Relaxed structures: Au3Nb on amorphous ZrO2

The learned potential PET-MAD made the oxide and the electrode by melting and quenching. DFT then relaxed the atoms toward forces of 0.1 eV/Å.

A periodic stack of oxide and electrode (Au53Nb17O84Zr42), relaxed in r2SCAN:
196
Lattice="10.5 0 0 0 10.5 0 0 0 27.2282" pbc="T T T"
Zr 2.882 2.839 0.081
Zr 0.576 6.228 0.266
Zr 8.883 9.618 0.602
O 7.521 7.913 0.699
Zr 9.516 2.631 0.818
Zr 6.246 1.324 0.966
O 10.47 4.488 1.071
O 10.212 8.01 1.125
O 2.997 0.736 1.185
O 10.233 0.66 1.197
O 4.724 2.996 1.182
O 4.513 8.392 1.19
O 7.465 3.087 1.362
O 7.181 10.138 1.724
Zr 6.194 4.702 1.762
O 4.329 5.889 1.788
O 2.062 2.917 2.018
O 1.585 6.321 2.136
O 2.053 9.036 2.135
Zr 1.384 0.462 2.435
Zr 6.556 8.248 2.38
Zr 3.32 7.474 2.702
O 7.058 6.21 2.814
O 9.883 2.771 2.913
O 5.412 1.179 2.95
Zr 0.804 4.351 3.128
Zr 0.253 7.857 3.135
Zr 3.855 2.669 3.232
O 8.334 8.335 3.439
O 9.968 5.96 3.512
O 5.438 4.064 3.59
O 0.056 9.88 3.615
O 4.982 8.046 3.842
O 8.084 0.945 4.039
O 2.439 1.169 4.032
O 2.695 4.304 4.082
O 1.984 7.596 4.331
Zr 8.303 6.46 4.583
Zr 6.128 0.895 4.881
Zr 9.066 2.644 4.875
O 8.045 4.483 4.898
O 0.342 3.744 5.064
Zr 9.038 9.89 5.051
O 4.521 2.295 5.196
O 9.912 7.89 5.354
Zr 5.925 4.172 5.534
O 7.051 9.538 5.541
O 6.498 6.46 5.698
O 4.612 10.222 5.788
O 7.028 2.438 5.875
Zr 5.337 8.207 5.901
Zr 2.845 0.773 5.999
O 9.704 1.044 6.019
Zr 2.325 4.247 6.111
Zr 1.603 7.783 6.284
O 4.281 4.686 6.497
O 3.596 7.685 6.546
O 1.638 9.804 6.489
O 1.39 5.849 6.842
O 2.161 2.421 6.851
Au 9.562 5.921 8.177
Au 9.615 8.573 8.217
Au 9.518 0.709 8.254
Au 10.299 3.269 8.483
Au 6.229 6.426 8.618
Au 6.536 9.107 8.648
Au 6.678 1.335 8.817
Au 3.851 1.464 9.024
Au 7.591 3.98 8.996
Au 4.841 4.024 9.14
Au 3.726 9.24 9.258
Au 3.389 6.589 9.372
Au 2.161 4.016 9.741
Au 1.275 1.335 10.014
Au 0.684 7.155 10.391
Nb 8.289 7.373 10.365
Nb 8.967 1.855 10.694
Au 9.737 4.7 10.757
Nb 9.651 9.867 10.815
Nb 5.574 7.673 11.129
Au 6.252 2.591 11.28
Au 1.902 9.469 11.327
Au 6.955 10.141 11.256
Au 4.269 0.417 11.548
Nb 6.899 5.439 11.615
Au 3.9 5.093 11.666
Au 1.346 4.255 12.491
Au 0.705 1.456 12.762
Nb 9.68 6.545 12.8
Au 2.169 7.074 12.867
Au 8.709 3.488 13.052
Au 8.61 0.727 13.262
Nb 7.66 8.135 13.277
Au 10.452 9.065 13.489
Au 3.228 2.199 13.564
Au 5.544 3.926 13.6
Au 5.091 9.22 13.556
Au 4.979 6.602 13.707
Nb 5.899 1.333 13.776
Au 2.462 9.995 14.145
Au 7.763 5.528 14.514
Nb 2.947 4.67 14.811
Au 0.319 3.425 15.005
Au 0.682 6.47 15.138
Nb 7.423 2.566 15.515
Au 7.364 10.172 15.533
Nb 8.808 7.748 15.744
Au 9.844 0.894 15.795
Nb 2.095 1.556 16.032
Nb 3.323 7.126 16.044
Au 4.553 10.413 16.002
Nb 4.552 2.83 16.122
Nb 5.654 5.17 16.122
Nb 6.063 7.826 16.075
Au 0.92 9.076 16.216
Au 9.194 4.923 16.888
Au 1.551 4.908 17.34
Au 8.077 1.349 18.089
Au 0.189 2.461 18.092
Au 6.41 3.444 18.132
Nb 4.112 5.534 18.133
Au 7.127 6.37 18.207
Au 9.791 7.341 18.343
Au 7.467 9.175 18.294
Au 2.501 10.381 18.29
Au 3.015 2.664 18.446
Au 4.694 8.376 18.419
Au 5.23 0.745 18.485
Au 1.997 7.589 18.492
Au 10.232 10.105 18.606
O 6.179 3.558 20.328
O 4.242 5.65 20.343
O 5.023 0.646 20.807
O 7.936 5.653 20.77
O 2.962 2.481 20.957
O 1.381 5.104 21.015
Zr 6.101 6.625 21.02
O 0.605 7.548 21.065
Zr 9.942 5.865 21.157
O 6.552 8.524 21.154
O 7.729 1.585 21.288
O 9.817 3.698 21.327
Zr 4.535 3.702 21.405
Zr 2.628 6.752 21.527
O 2.481 9.151 21.538
Zr 0.319 9.591 21.463
Zr 7.771 3.5 21.623
O 1.006 0.986 21.704
Zr 3.256 0.464 21.79
Zr 6.673 10.49 21.795
Zr 1.24 3.195 21.954
O 8.846 9.647 21.974
O 4.537 7.27 22.303
O 6.024 4.996 22.466
O 3.077 4.511 22.683
O 5.246 2.653 23.075
O 9.645 6.008 23.065
O 4.923 10.225 23.204
O 2.234 6.866 23.491
O 2.759 1.304 23.598
O 0.319 9.079 23.582
O 8.116 3.435 23.663
O 7.279 0.453 23.871
O 0.874 3.57 23.953
Zr 5.009 8.243 24.002
Zr 8.78 9.527 23.995
O 7.092 8.211 24.097
Zr 5.737 4.353 24.423
O 9.756 0.814 24.644
Zr 2.462 4.919 24.596
Zr 4.664 1.367 24.717
Zr 9.382 4.977 24.785
O 7.35 5.539 24.828
O 4.374 5.886 24.868
Zr 1.545 8.152 24.935
O 3.364 9.063 24.914
Zr 1.221 1.165 25.086
Zr 8.088 1.954 25.091
O 3.794 3.367 25.222
O 0.83 6.062 25.378
O 6.185 2.591 25.56
O 3.121 1.146 26.037
Zr 7.392 7.201 26.046
O 5.392 7.874 26.017
O 8.838 8.877 25.959
O 9.137 3.384 26.101
O 1.289 9.903 26.111
O 9.183 6.183 26.453
O 5.257 0.294 26.718
O 0.979 2.377 26.664
O 2.63 4.927 26.874
O 2.411 7.604 26.859
O 8.113 1.066 27.04
Zr 4.24 6.454 27.028
O 6.11 5.559 27.139
Zr 3.358 9.722 27.118

A periodic stack of oxide and electrode (Au53Nb17O84Zr42), relaxed in r2SCAN:
196
Lattice="10.5 0 0 0 10.5 0 0 0 27.3362" pbc="T T T"
Zr 6.952 1.226 0.066
O 7.85 9.89 0.111
Zr 6.956 5.715 0.319
O 5.767 7.327 0.271
O 3.225 0.802 0.42
Zr 9.444 3.316 0.455
O 0.491 4.73 0.741
O 0.399 2.056 1.216
O 3.142 6.251 1.186
Zr 9.183 8.792 1.302
O 7.814 2.626 1.446
O 0.242 7.213 1.352
O 8.66 5.032 1.629
Zr 2.114 8.325 1.64
O 3.414 3.061 1.653
O 5.908 0.875 1.802
O 0.577 9.691 1.832
O 5.98 4.859 1.946
Zr 3.957 1.103 2.315
O 3.587 9.547 2.382
O 8.706 10.461 2.428
Zr 3.901 4.933 2.511
O 8.286 7.676 2.638
Zr 0.08 5.598 2.698
Zr 0.016 0.834 2.976
Zr 7.544 4.04 3.122
O 2.053 1.22 3.38
O 1.809 4.771 3.481
O 2.334 7.63 3.511
O 6.129 9.29 3.541
O 4.672 6.563 3.598
Zr 7.155 0.624 3.674
O 6.215 2.641 3.704
O 8.915 1.945 3.896
O 9.439 4.479 3.992
Zr 4.275 8.606 4.105
O 10.423 6.877 4.334
O 4.379 0.728 4.426
O 4.136 4.06 4.446
Zr 7.36 7.877 4.416
O 7.191 5.634 4.577
O 8.207 9.685 4.91
O 0.317 10.407 4.887
Zr 2.279 0.68 5.283
Zr 2.119 4.022 5.397
Zr 1.635 7.27 5.424
Zr 5.262 2.448 5.536
O 0.752 2.493 5.495
Zr 5.132 5.769 5.505
O 2.884 9.194 5.487
O 5.597 7.743 5.611
O 7.046 1.46 5.73
Zr 9.254 5.585 5.754
Zr 9.195 2.142 5.939
O 3.153 5.982 5.951
O 3.219 2.326 6.184
O 0.745 5.341 6.207
O 8.503 7.442 6.164
Zr 9.528 9.337 6.385
O 5.698 4.123 6.543
O 8.759 3.898 6.705
O 0.674 8.309 6.81
O 9.434 0.639 7.189
Au 5.842 1.547 8.828
Au 3.249 2.965 8.756
Au 3.329 0.193 8.88
Au 5.699 4.333 8.867
Au 1.692 5.352 8.899
Au 1.761 8.21 8.863
Au 0.526 2.821 9.12
Au 7.015 6.757 9.081
Au 8.515 4.101 9.401
Au 4.177 6.726 9.428
Au 8.44 9.082 9.406
Au 8.474 1.326 9.451
Au 5.637 9.24 9.495
Au 0.646 0.173 9.659
Au 9.76 6.523 9.66
Nb 4.165 3.801 11.233
Nb 3.089 9.115 11.193
Nb 5.029 0.95 11.32
Nb 1.853 6.738 11.277
Nb 6.549 5.238 11.4
Au 10.486 8.629 11.355
Nb 2.522 1.516 11.486
Au 1.21 4.112 11.525
Nb 6.974 2.545 11.619
Au 9.925 2.109 11.769
Au 8.104 7.579 12.117
Nb 8.906 4.737 12.172
Au 4.435 6.748 12.269
Au 8.315 10.405 12.282
Au 5.809 9.144 12.541
Au 0.849 10.484 13.048
Au 10.452 6.724 13.453
Au 2.664 5.132 13.595
Nb 4.243 2.706 13.722
Au 2.336 8.059 13.71
Nb 3.585 0.028 13.91
Nb 1.504 2.552 13.974
Au 6.967 3.799 14.068
Au 6.516 6.648 14.074
Nb 6.493 0.936 14.161
Nb 9.124 1.724 14.366
Au 9.742 4.479 14.826
Au 8.362 9.673 15.388
Au 5.656 9.031 15.481
Au 4.13 6.499 15.718
Au 0.508 10.436 15.717
Au 8.866 7.019 15.896
Au 1.227 6.436 16.035
Au 2.745 4.049 16.122
Au 5.416 2.45 16.244
Au 2.93 8.973 16.209
Nb 2.901 1.308 16.259
Au 6.53 5.334 16.405
Au 0.367 2.549 16.617
Au 8.115 2.909 16.597
Au 0.083 7.923 18.192
Au 7.216 0.815 18.32
Nb 7.793 8.59 18.257
Au 9.911 0.207 18.383
Au 5.094 9.278 18.386
Au 8.503 5.692 18.468
Au 2.93 7.127 18.456
Nb 0.666 4.848 18.6
Au 2.174 10.041 18.628
Au 4.373 1.487 18.7
Au 6.395 3.746 18.673
Au 3.599 4.361 18.739
Au 5.685 6.586 18.709
Au 1.666 2.247 19.114
Nb 9.343 2.936 19.071
O 7.938 8.613 20.116
O 1.037 5.529 20.393
O 5.571 3.066 20.844
O 8.645 3.228 20.928
Zr 10.033 8.519 20.873
Zr 6.035 9.046 21.178
Zr 2.633 6.563 21.302
O 4.4 10.147 21.253
O 1.54 8.463 21.429
O 9.609 10.344 21.377
Zr 10.067 4.626 21.502
O 9.396 6.564 21.512
O 3.453 4.803 21.637
Zr 3.754 2.851 21.713
O 2.454 1.277 22.181
O 4.138 7.752 22.214
Zr 6.891 3.407 22.27
O 6.736 7.442 22.34
O 6.924 10.382 22.362
Zr 2.897 9.725 22.513
O 8.481 4.634 23.113
O 1.56 6.364 23.067
Zr 8.986 0.016 23.237
O 5.208 2.421 23.214
O 0.42 3.667 23.161
O 9.508 8.462 23.225
Zr 8.439 6.705 23.369
O 5.924 4.839 23.494
O 0.894 10.177 23.536
O 7.721 2.104 23.581
Zr 5.281 6.829 23.709
O 2.933 3.299 23.795
Zr 1.385 1.71 23.889
O 4.248 0.037 24.01
Zr 6.079 0.752 24.245
O 9.934 1.496 24.246
Zr 0.766 8.111 24.445
Zr 1.745 4.905 24.501
O 2.636 8.748 24.465
O 3.751 5.734 24.594
Zr 9.177 3.328 24.7
O 10.063 6.184 24.665
O 7.602 9.932 24.747
Zr 4.739 3.757 24.939
O 7.133 7.01 24.871
O 4.898 8.028 25.321
O 2.231 1.184 25.623
O 0.532 3.415 25.736
O 5.867 2.258 25.807
Zr 3.538 10.019 25.948
O 1.713 6.353 25.992
O 0.009 8.376 26.223
Zr 6.808 8.559 26.226
O 3.107 3.947 26.283
O 5.566 10.342 26.31
O 8.55 2.134 26.364
O 8.664 4.732 26.373
O 5.5 5.075 26.409
Zr 3.842 6.579 26.602
Zr 10.225 6.293 26.772
O 8.357 7.291 27.245
O 3.043 8.476 27.166
Zr 2.148 2.528 27.321

A periodic stack of oxide and electrode (Au53Nb17O84Zr42), relaxed in r2SCAN:
196
Lattice="10.5 0 0 0 10.5 0 0 0 27.5014" pbc="T T T"
O 3.139 2.168 0.001
O 5.944 5.285 0.149
Zr 7.854 9.484 0.053
Zr 4.162 4.094 0.161
Zr 7.746 2.131 0.344
O 9.634 3.403 0.296
O 1.949 8.224 0.478
O 1.081 0.827 0.819
O 9.921 8.9 0.85
O 8.901 0.63 1.048
O 3.109 5.641 0.998
O 6.387 0.269 1.119
O 8.268 5.922 1.288
O 3.582 10.326 1.253
Zr 6.257 6.771 1.512
O 1.475 3.352 1.696
O 0.478 5.876 1.696
O 4.849 8.174 1.759
O 7.531 8.423 1.977
Zr 2.783 1.639 2.124
O 7.651 3.133 2.121
O 4.172 3.541 2.246
Zr 2.76 8.63 2.312
Zr 10.29 0.045 2.445
Zr 9.889 3.876 2.364
Zr 9.46 7.216 2.462
Zr 2.477 4.888 2.954
Zr 5.747 9.804 2.967
O 1.889 0.006 3.071
O 4.557 1.113 3.136
O 0.532 8.496 3.134
O 10.214 2.04 3.246
Zr 5.994 2.587 3.198
O 6.145 6.135 3.353
O 9.012 5.278 3.481
O 2.71 6.885 3.454
O 6.933 0.862 3.789
O 4.02 9.246 3.937
O 0.749 4.388 4.069
O 9.316 10.13 4.14
O 2.524 2.284 4.211
O 9.024 7.441 4.523
O 6.597 8.959 4.73
O 5.892 3.428 4.911
O 3.297 4.911 4.888
Zr 2.917 0.174 4.987
Zr 6.641 6.927 5.068
Zr 0.629 2.492 5.24
Zr 9.752 5.497 5.326
Zr 0.122 8.817 5.301
Zr 2.974 6.934 5.504
Zr 7.838 10.433 5.47
O 0.909 0.507 5.57
O 2.214 8.844 5.718
O 0.786 6.757 5.761
Zr 3.853 3.23 6.016
O 9.496 3.562 5.955
O 7.732 5.515 6.044
O 4.903 6.989 5.954
O 4.156 1.204 6.123
O 7.608 1.63 6.417
Zr 7.205 3.532 6.634
O 9.161 9.316 6.572
O 1.929 3.163 6.651
O 5.286 3.712 7.325
Au 5.088 0.283 8.101
Au 2.28 7.213 8.689
Au 9.628 8.5 8.657
Au 1.68 3.674 8.896
Au 4.928 6.886 8.932
Au 7.613 6.583 9.044
Au 8.276 3.951 9.196
Au 2.709 0.924 9.285
Au 10.441 5.891 9.313
Au 4.517 3.026 9.44
Au 6.901 9.234 9.403
Au 7.055 1.586 9.502
Au 1.216 9.33 10.406
Au 9.203 0.131 10.493
Nb 3.174 5.245 10.6
Au 4.929 0.426 11.017
Au 5.897 4.775 11.039
Au 3.794 8.324 11.095
Au 0.891 1.539 11.154
Nb 9.231 8.017 11.337
Nb 0.737 4.147 11.46
Au 8.642 2.572 11.636
Au 8.718 5.416 11.558
Au 1.387 6.946 11.798
Au 6.552 7.512 11.762
Nb 3.346 3.042 12.028
Au 7.255 10.13 12.437
Au 2.709 10.47 12.658
Au 6.074 2.361 12.883
Au 4.261 6.287 13.05
Nb 10.348 9.508 13.319
Nb 1.989 4.819 13.709
Nb 6.957 5.396 13.691
Nb 4.976 9 13.668
Au 1.108 1.96 13.824
Au 10.134 6.674 13.834
Au 9.536 3.955 13.886
Au 8.656 1.211 14.132
Au 2.219 8.21 14.143
Nb 7.913 8.281 14.401
Au 4.639 4.053 14.638
Au 4.224 1.144 14.761
Au 7.135 3.247 15.577
Nb 5.674 6.96 15.553
Au 6.529 10.403 15.645
Nb 8.375 5.849 15.825
Nb 1.618 10.425 15.817
Au 2.438 2.999 15.993
Au 3.052 6.27 15.979
Au 0.545 5.116 16.101
Au 10.038 2.396 16.183
Nb 3.991 9.136 16.197
Nb 9.449 10.113 16.221
Nb 0.234 7.935 16.303
Nb 7.432 8.135 17.353
Au 6.567 5.127 17.865
Au 3.267 1.233 18.003
Au 5.915 2.346 18.025
Au 3.781 4.246 18.173
Au 4.612 7.119 18.31
Au 2.106 9.037 18.296
Au 0.448 0.88 18.376
Au 8.673 3.296 18.438
Nb 1.769 6.294 18.392
Au 5.49 9.965 18.378
Au 8.045 0.593 18.455
Au 1.026 3.623 18.539
Au 9.488 5.967 18.456
Au 9.767 8.804 18.791
Au 7.252 7.156 19.842
O 1.853 6.457 20.328
O 2.534 9.794 20.94
O 5.025 1.121 20.965
O 4.477 4.296 20.96
O 4.569 7.625 21.21
O 10.167 8.453 21.202
Zr 4.519 9.686 21.223
O 7.36 3.362 21.308
Zr 3.596 5.979 21.474
O 0.784 1.616 21.572
Zr 5.44 2.826 21.812
O 9.986 4.814 21.827
Zr 0.814 10.122 21.791
Zr 0.495 6.634 21.896
Zr 8.198 8.501 22.248
O 6.413 9.448 22.248
O 7.198 6.402 22.34
Zr 0.614 3.236 22.596
Zr 8.12 4.453 22.645
O 1.904 4.93 22.67
O 2.033 7.564 22.816
O 9.248 10.19 23.006
O 9.628 7.176 23.322
O 4.047 10.051 23.292
O 4.321 5.677 23.382
O 4.181 2.557 23.454
O 9.38 2.864 23.613
O 6.388 4.059 23.648
O 1.531 10.206 23.64
O 6.963 1.247 23.838
Zr 6.123 6.47 24.021
O 7.444 8.338 24.231
Zr 2.946 1.05 24.302
O 1.748 2.803 24.29
Zr 5.894 9.819 24.322
Zr 2.964 4.602 24.525
O 4.811 7.991 24.526
Zr 2.726 8.327 24.527
Zr 8.965 0.957 24.553
O 7.849 5.816 24.931
Zr 6.038 2.663 25.128
O 4.79 0.973 25.305
Zr 9.251 7.563 25.275
O 2.726 6.442 25.463
O 4.562 4.069 25.638
O 0.852 8.076 25.634
O 0.209 1.231 25.88
O 9.314 9.571 25.864
O 2.724 10.074 25.899
O 7.672 0.866 26.198
O 7.647 3.437 26.162
O 10.073 5.966 26.423
O 5.954 9.456 26.439
O 2.001 4.314 26.527
Zr 0.713 9.782 26.838
Zr 8.176 5.263 26.913
O 7.84 7.51 26.857
Zr 1.005 2.628 27.174
Zr 1.477 6.37 27.231
Zr 4.773 0.393 27.298
O 5.663 2.387 27.405

A periodic stack of oxide and electrode (Au53Nb17O84Zr42), relaxed in r2SCAN:
196
Lattice="10.5 0 0 0 10.5 0 0 0 27.3409" pbc="T T T"
O 5.825 4.179 0.037
Zr 7.445 5.594 0.085
O 8.367 3.408 0.209
O 7.837 0.362 0.276
Zr 6.511 2.175 0.271
Zr 3.622 9.922 0.271
Zr 3.852 6.315 0.499
O 10.17 1.651 1.036
O 8.074 7.615 1.119
O 0.248 4.149 1.282
O 10.219 9.407 1.305
O 2.382 0.449 1.405
O 3.317 8.155 1.386
O 4.905 1.765 1.573
O 3.032 4.556 1.757
O 5.473 9.464 1.767
O 0.159 6.924 1.896
O 7.796 4.985 2.074
O 5.177 6.473 2.119
O 7.326 2.131 2.242
Zr 9.052 3.224 2.258
Zr 0.696 0.499 2.473
Zr 1.229 5.323 2.616
Zr 3.594 2.773 2.733
Zr 9.206 8.126 2.857
Zr 6.324 0.482 3.01
Zr 4.381 8.171 3.177
O 8.125 9.905 3.17
Zr 6.417 5.522 3.42
O 1.917 1.897 3.516
O 2.601 6.828 3.615
O 9.878 1.774 3.66
O 10.126 4.361 3.705
O 4.917 4.055 3.761
O 7.704 7.059 3.991
O 0.162 9.557 3.967
O 4.726 1.474 4.157
O 5.675 9.433 4.347
O 2.167 4.287 4.364
O 10.302 6.975 4.505
O 3.066 9.312 4.452
O 5.145 6.765 4.742
O 7.276 1.353 4.814
O 7.413 4.277 4.808
Zr 1.512 8.031 4.92
Zr 8.925 0.279 4.974
Zr 0.643 2.89 5.084
Zr 3.556 5.438 5.316
Zr 5.842 2.897 5.352
Zr 9.068 5.498 5.39
Zr 6.767 7.946 5.85
Zr 4.407 10.425 5.777
O 8.261 9.209 5.953
O 10.287 1.263 6.205
O 2.339 6.718 6.229
O 10.242 4.219 6.292
O 4.691 4.232 6.363
O 7.833 6.438 6.6
O 5.327 1.464 6.664
O 5.245 8.952 6.764
Au 2.518 2.278 7.315
Au 1.397 8.221 7.801
Nb 0.482 0.461 7.984
Au 4.412 7.582 8.567
Au 9.162 8.981 8.705
Au 3.105 10.274 8.667
Au 8.193 1.046 8.815
Au 5.555 1.976 8.907
Au 0.94 4.117 8.89
Au 7.126 7.218 9.214
Au 10.208 6.515 9.462
Au 6.023 9.784 9.493
Au 3.606 3.583 9.913
Au 2.427 6.301 10.023
Nb 1.478 1.681 10.096
Nb 0.949 9.08 10.417
Au 9.463 2.893 10.508
Au 5.206 5.828 10.62
Au 7.984 5.234 10.933
Nb 4.176 0.932 11.02
Au 3.804 8.697 11.033
Nb 9.44 0.138 11.142
Au 6.833 2.261 11.326
Au 8.928 7.841 11.576
Nb 0.56 4.872 11.726
Au 6.899 9.965 12.114
Nb 1.947 0.05 12.463
Au 2.533 2.873 12.492
Au 3.447 5.444 12.681
Au 6.483 7.172 12.783
Au 1.926 7.714 12.815
Nb 6.179 4.428 13.037
Nb 10.482 1.932 13.077
Nb 8.771 3.863 13.195
Au 5.02 1.974 13.444
Nb 10.263 9.419 13.384
Au 4.36 9.811 13.565
Au 10.162 6.462 13.798
Nb 7.675 1.435 13.974
Au 0.96 4.01 14.611
Au 6.787 9.001 14.799
Au 2.17 1.21 14.99
Nb 7.813 5.861 15.092
Au 5.085 6.087 15.08
Au 3.619 3.665 15.307
Au 2.328 6.358 15.347
Au 10.042 0.583 15.575
Nb 1.439 8.895 15.609
Nb 6.407 3.585 15.666
Au 9.277 8.305 15.8
Au 4.213 8.55 15.944
Nb 5.168 0.879 15.982
Au 9.064 3.179 15.972
Nb 7.557 0.332 16.659
Au 10.3 5.574 16.672
Au 6.989 7.803 17.289
Au 2.883 10.481 17.429
Au 1.151 2.416 17.489
Au 2.203 4.893 17.88
Au 4.928 5.085 17.948
Au 7.686 5.179 17.86
Au 3.875 2.528 18.044
Au 1.836 7.607 18.128
Au 0.32 9.961 18.144
Au 6.608 2.569 18.228
Au 9.203 1.743 18.468
Au 9.574 7.427 18.525
Au 4.543 7.803 18.539
Au 5.333 0.069 18.705
Au 8.048 9.66 19.106
O 0.079 3.149 20.75
O 0.35 10.243 20.739
O 7 2.53 20.77
O 7.418 5.976 20.837
O 5.004 7.633 20.897
O 2.653 1.553 21.121
O 10.32 6.645 21.134
O 5.305 0.039 21.195
Zr 7.199 0.625 21.365
O 4.752 4.624 21.482
Zr 6.765 4.248 21.634
O 2.256 5.106 21.635
Zr 0.417 8.493 21.624
Zr 0.516 1.495 21.737
O 2.442 8.444 21.747
Zr 0.203 4.823 21.845
Zr 6.836 7.517 21.793
O 8.017 9.205 21.949
Zr 3.729 6.576 21.992
Zr 3.475 10.391 22.04
Zr 3.293 3.298 22.114
O 9.047 1.376 22.414
O 8.658 4.381 22.746
O 1.414 2.849 23.09
O 5.513 6.632 23.183
O 4.03 1.58 23.324
O 1.79 0.21 23.391
O 6.842 0.567 23.44
O 6.341 3.444 23.455
O 10.405 8.942 23.495
O 8.099 7.262 23.624
O 0.417 5.391 23.8
O 4.275 9.402 23.788
O 3.055 7.105 23.904
Zr 8.146 2.341 24.022
O 3.509 4.143 23.987
Zr 8.435 9.388 24.062
Zr 8.946 5.635 24.48
Zr 2.018 9.058 24.715
Zr 5.204 0.59 24.836
Zr 2.356 2.089 24.886
O 8.943 0.613 25.035
Zr 5.024 7.588 24.973
O 9.327 3.539 25.094
Zr 2.06 5.689 25.142
Zr 5.308 4.007 25.189
O 6.529 9.073 25.157
O 0.865 7.335 25.31
O 7.083 5.261 25.378
O 6.689 2.163 25.555
O 3.074 0.229 25.675
O 4.242 2.389 25.811
O 1.667 3.849 25.918
O 4.151 5.706 25.855
O 0.665 1.562 26
O 3.562 8.304 26.188
O 8.924 8.777 26.21
O 1.027 9.421 26.518
O 9.368 5.917 26.563
O 5.422 0.111 26.847
Zr 10.412 3.286 26.795
Zr 9.857 0.147 26.851
O 5.914 7.191 26.947
Zr 0.108 7.602 27.221
O 1.893 6.264 27.287
Zr 7.027 9.038 27.287
